Relaxed structures: P42/mnm MgF2(101) on P42/mnm CoF2(101)

1 cell of MgF2(101) on 1 of CoF2(101), with [010] along [010]; the film is strained by +2.2% and +1.0% in the plane and −1.1% along its normal. The learned potential PET-MAD placed the film on the substrate, for up to three pairs of terminations. DFT then relaxed up to 6 Å on each side of the interface, with the rest of the substrate held and the rest of the film rigid, and the same atoms of each slab alone.

The interface (14 Co, 60 F and 16 Mg atoms), relaxed in r2SCAN+rVV10:
90
Lattice="4.6316 0 0 0 5.6176 0 0 0 50.4" pbc="T T F"
F 0.913 1.052 6.554
F 1.4 3.862 6.55
Co 2.172 2.292 7.349
Co 0.141 5.099 7.35
F 3.226 0.613 8.034
F 3.722 3.42 8.033
F 1.414 2.135 9.202
F 0.901 4.946 9.201
Co 2.35 0.492 9.91
Co 4.598 3.301 9.91
F 3.731 1.67 10.71
F 3.221 4.478 10.711
F 1.405 0.419 11.745
F 0.91 3.228 11.745
Co 0 1.578 12.541
Co 2.316 4.387 12.541
F 3.226 2.737 13.336
F 3.721 5.546 13.336
F 0.91 1.429 14.366
F 1.405 4.238 14.366
Co 2.316 2.588 15.162
Co 0 5.397 15.162
F 3.226 0.938 15.957
F 3.721 3.747 15.957
F 1.405 2.439 16.987
F 0.91 5.248 16.987
Co 2.316 0.789 17.783
Co 0 3.598 17.783
F 3.721 1.948 18.578
F 3.226 4.757 18.578
F 1.407 0.684 19.61
F 0.908 3.492 19.61
Co 4.629 1.856 20.404
Co 2.318 4.665 20.403
F 3.721 0.22 21.209
F 3.226 3.03 21.208
F 0.908 1.764 22.231
F 1.41 4.572 22.231
Co 0.007 0.124 23.032
Co 2.311 2.933 23.032
F 3.215 1.278 23.833
F 3.737 4.085 23.832
F 0.935 0.003 24.856
F 1.385 2.812 24.857
Mg 2.316 1.223 25.596
Mg 0.004 4.032 25.596
F 3.714 2.419 26.346
F 3.236 5.227 26.346
F 1.403 1.141 27.357
F 0.916 3.949 27.357
Mg 0 2.335 28.104
Mg 2.319 5.144 28.104
F 3.721 0.719 28.858
F 3.23 3.528 28.858
F 0.911 2.258 29.869
F 1.408 5.066 29.869
Mg 0.001 0.639 30.62
Mg 2.318 3.447 30.62
F 3.224 1.821 31.361
F 3.728 4.629 31.362
F 0.909 0.559 32.377
F 1.41 3.368 32.377
Mg 2.318 1.743 33.119
Mg 0.001 4.552 33.119
F 3.224 0.117 33.861
F 3.728 2.925 33.861
F 1.41 1.663 34.876
F 0.909 4.473 34.876
Mg 2.318 0.039 35.619
Mg 0.001 2.848 35.619
F 3.728 1.221 36.361
F 3.224 4.03 36.36
F 0.909 2.768 37.376
F 1.41 5.577 37.375
Mg 0.001 1.144 38.118
Mg 2.318 3.952 38.118
F 3.224 2.326 38.859
F 3.728 5.134 38.86
F 0.909 1.07 39.884
F 1.411 3.879 39.884
Mg 2.296 2.257 40.629
Mg 0.026 5.065 40.629
F 3.24 0.642 41.32
F 3.714 3.45 41.321
F 1.395 2.153 42.449
F 0.927 4.962 42.449
Mg 2.458 0.498 43.099
Mg 4.497 3.307 43.101
F 3.674 1.775 43.867
F 3.278 4.581 43.867

The strained slab of P42/mnm MgF2(101) alone (32 F and 16 Mg atoms), relaxed in r2SCAN+rVV10:
48
Lattice="4.6316 0 0 0 5.6176 0 0 0 32" pbc="T T F"
F 0.957 0.024 6.506
F 1.363 2.833 6.506
Mg 2.179 1.295 7.261
Mg 0.14 4.104 7.262
F 3.712 2.442 7.916
F 3.239 5.251 7.915
F 1.403 1.148 9.044
F 0.916 3.958 9.045
Mg 4.609 2.338 9.731
Mg 2.343 5.146 9.731
F 3.728 0.716 10.482
F 3.224 3.525 10.482
F 0.897 2.273 11.504
F 1.423 5.081 11.504
Mg 0.002 0.646 12.252
Mg 2.319 3.454 12.252
F 3.225 1.828 12.993
F 3.728 4.636 12.994
F 0.909 0.566 14.009
F 1.41 3.375 14.008
Mg 2.319 1.75 14.751
Mg 0.002 4.559 14.751
F 3.225 0.124 15.493
F 3.728 2.932 15.493
F 1.41 1.67 16.508
F 0.909 4.48 16.508
Mg 2.319 0.045 17.25
Mg 0.002 2.855 17.25
F 3.728 1.228 17.992
F 3.225 4.037 17.992
F 0.909 2.775 19.007
F 1.41 5.584 19.007
Mg 0.002 1.15 19.75
Mg 2.319 3.959 19.75
F 3.225 2.333 20.491
F 3.728 5.141 20.492
F 0.909 1.077 21.516
F 1.411 3.885 21.516
Mg 2.296 2.264 22.261
Mg 0.026 5.072 22.261
F 3.241 0.649 22.951
F 3.715 3.456 22.952
F 1.395 2.159 24.08
F 0.927 4.968 24.081
Mg 2.458 0.505 24.731
Mg 4.498 3.314 24.733
F 3.674 1.781 25.499
F 3.279 4.588 25.498
